Relaxed point defects in HoNi4Zn8 (I4/mmm)

Each is one defect in a periodic cell, named by the atoms that it adds and removes. Nearby atoms may have rearranged, and its site needn't be the most stable one. Unless it was free, the lattice is the bulk crystal's, which may come from another functional.

One Ho vacancy (Ho3Ni16Zn32), relaxed in r2SCAN:
51
Lattice="8.44 0 -4.9786 0 -8.44 -4.9786 -8.44 0 -4.9786" pbc="T T T"
Zn 0 -6.564 -12.424
Ni -2.121 -6.319 -11.191
Ni 2.121 -6.319 -11.191
Zn -4.237 -6.136 -9.957
Zn 4.237 -6.136 -9.957
Zn 0 -5.539 -9.957
Zn -2.304 -4.203 -9.957
Zn 2.304 -4.203 -9.957
Zn 0 -2.21 -9.957
Ni -6.3 -6.3 -8.684
Ni -2.121 -6.319 -8.723
Ni 2.121 -6.319 -8.723
Ni 6.3 -6.3 -8.684
Ni -2.14 -2.14 -8.684
Ni 2.14 -2.14 -8.684
Zn -4.22 -7.116 -7.468
Zn 4.22 -7.116 -7.468
Zn 0 -6.564 -7.49
Zn -7.116 -4.22 -7.468
Ho -4.22 -4.22 -7.468
Zn -1.324 -4.22 -7.468
Zn 1.324 -4.22 -7.468
Ho 4.22 -4.22 -7.468
Zn 7.116 -4.22 -7.468
Zn -4.22 -1.324 -7.468
Zn 4.22 -1.324 -7.468
Zn 0 -1.876 -7.446
Zn -1.876 0 -7.446
Zn 1.876 0 -7.446
Ni -2.14 -6.3 -6.252
Ni 2.14 -6.3 -6.252
Ni -6.3 -2.14 -6.252
Ni 6.3 -2.14 -6.252
Ni -2.121 -2.121 -6.213
Ni 2.121 -2.121 -6.213
Zn 0 -6.23 -4.979
Zn -2.304 -4.237 -4.979
Zn 2.304 -4.237 -4.979
Zn 0 -2.901 -4.979
Zn -4.237 -2.304 -4.979
Zn 4.237 -2.304 -4.979
Zn -6.23 0 -4.979
Zn -2.901 0 -4.979
Ho 0 0 -4.979
Zn 2.901 0 -4.979
Zn 6.23 0 -4.979
Ni -2.121 -2.121 -3.745
Ni 2.121 -2.121 -3.745
Zn 0 -1.876 -2.511
Zn -1.876 0 -2.511
Zn 1.876 0 -2.511

One Ni vacancy (Ho4Ni15Zn32), relaxed in r2SCAN:
51
Lattice="8.44 0 -4.9786 0 -8.44 -4.9786 -8.44 0 -4.9786" pbc="T T T"
Zn -1.875 -8.436 -12.453
Zn 1.906 -8.382 -12.473
Zn 0.058 -6.534 -12.473
Ni -2.11 -6.33 -11.202
Ni 2.119 -6.321 -11.197
Zn -2.902 -8.429 -9.955
Zn -0.009 -5.542 -9.956
Zn -2.345 -4.224 -9.951
Zn -0.005 -2.896 -9.957
Zn -4.278 -6.126 -9.931
Zn 4.231 -6.096 -9.935
Zn 2.344 -4.209 -9.935
Ni -2.155 -6.324 -8.709
Ni 2.11 -6.33 -8.713
Ni 6.375 -6.336 -8.717
Ni -2.11 -2.11 -8.713
Ni 2.104 -2.065 -8.717
Zn 4.229 -7.118 -7.469
Zn -0.011 -6.564 -7.49
Zn -1.324 -4.215 -7.468
Zn 1.322 -4.211 -7.469
Zn 7.122 -4.231 -7.47
Zn 0.004 -1.875 -7.474
Zn -4.215 -1.324 -7.468
Zn 4.209 -1.318 -7.47
Zn -4.215 -7.127 -7.418
Zn -7.127 -4.215 -7.418
Ho -4.204 -4.204 -7.441
Ho 4.22 -4.22 -7.441
Ni -2.11 -6.33 -6.223
Ni 2.101 -6.339 -6.229
Ni -6.33 -2.11 -6.223
Ni -2.101 -2.101 -6.221
Ni 2.11 -2.11 -6.223
Ni 6.321 -2.119 -6.226
Zn -0.005 -5.533 -5.029
Zn 2.314 -4.278 -4.952
Zn -2.345 -4.214 -4.97
Zn 0.011 -2.902 -4.976
Zn -4.214 -2.345 -4.97
Zn 4.216 -2.345 -4.972
Zn -5.533 -0.005 -5.029
Ho 0 0 -5.006
Zn 2.898 -0.009 -4.977
Zn 5.544 -0.005 -4.979
Ni 2.116 -2.155 -3.73
Ni -2.11 -2.11 -3.734
Zn -0.006 -1.875 -2.498
Zn -1.875 -0.006 -2.498
Zn 1.876 -0.011 -2.511
Ho -0.016 -0.016 -0.027

One Zn vacancy (Ho4Ni16Zn31), relaxed in r2SCAN:
51
Lattice="8.44 0 -4.9786 0 -8.44 -4.9786 -8.44 0 -4.9786" pbc="T T T"
Zn -0.012 -6.575 -12.442
Ni -2.144 -6.353 -11.197
Ni 2.112 -6.319 -11.202
Zn -4.27 -6.151 -9.957
Zn 4.224 -6.113 -9.957
Zn -0.02 -5.55 -9.957
Zn -2.343 -4.238 -9.957
Zn 2.325 -4.221 -9.957
Zn -0.015 -2.873 -9.957
Ni -2.144 -6.353 -8.718
Ni -6.343 -6.306 -8.695
Ni 2.112 -6.319 -8.713
Ni 6.318 -6.303 -8.708
Ni -2.122 -2.137 -8.708
Ni 2.097 -2.134 -8.695
Zn -4.222 -7.116 -7.472
Zn 4.218 -7.116 -7.464
Zn -0.012 -6.575 -7.472
Zn -7.135 -4.22 -7.468
Ho -4.217 -4.22 -7.468
Zn -1.332 -4.22 -7.468
Zn 1.305 -4.22 -7.468
Ho 4.223 -4.22 -7.468
Zn 7.108 -4.22 -7.468
Zn -0.012 -1.865 -7.463
Zn -4.222 -1.324 -7.464
Zn 4.218 -1.324 -7.472
Zn -1.864 0 -7.496
Zn 1.961 0 -7.446
Ni -2.122 -6.303 -6.228
Ni 2.097 -6.306 -6.24
Ni -6.343 -2.134 -6.24
Ni -2.144 -2.087 -6.218
Ni 2.112 -2.121 -6.223
Ni 6.318 -2.137 -6.228
Zn -0.015 -5.567 -4.979
Zn -2.343 -4.202 -4.979
Zn 2.325 -4.219 -4.979
Zn -0.02 -2.89 -4.979
Zn -4.27 -2.289 -4.979
Zn 4.224 -2.327 -4.979
Ho -8.012 0 -4.979
Zn -2.926 0 -4.979
Ho -0.003 0 -4.979
Zn 2.923 0 -4.979
Zn 5.76 0 -4.979
Ni -2.144 -2.087 -3.739
Ni 2.112 -2.121 -3.734
Zn -0.012 -1.865 -2.494
Zn -1.864 0 -2.461
Zn 1.961 0 -2.511
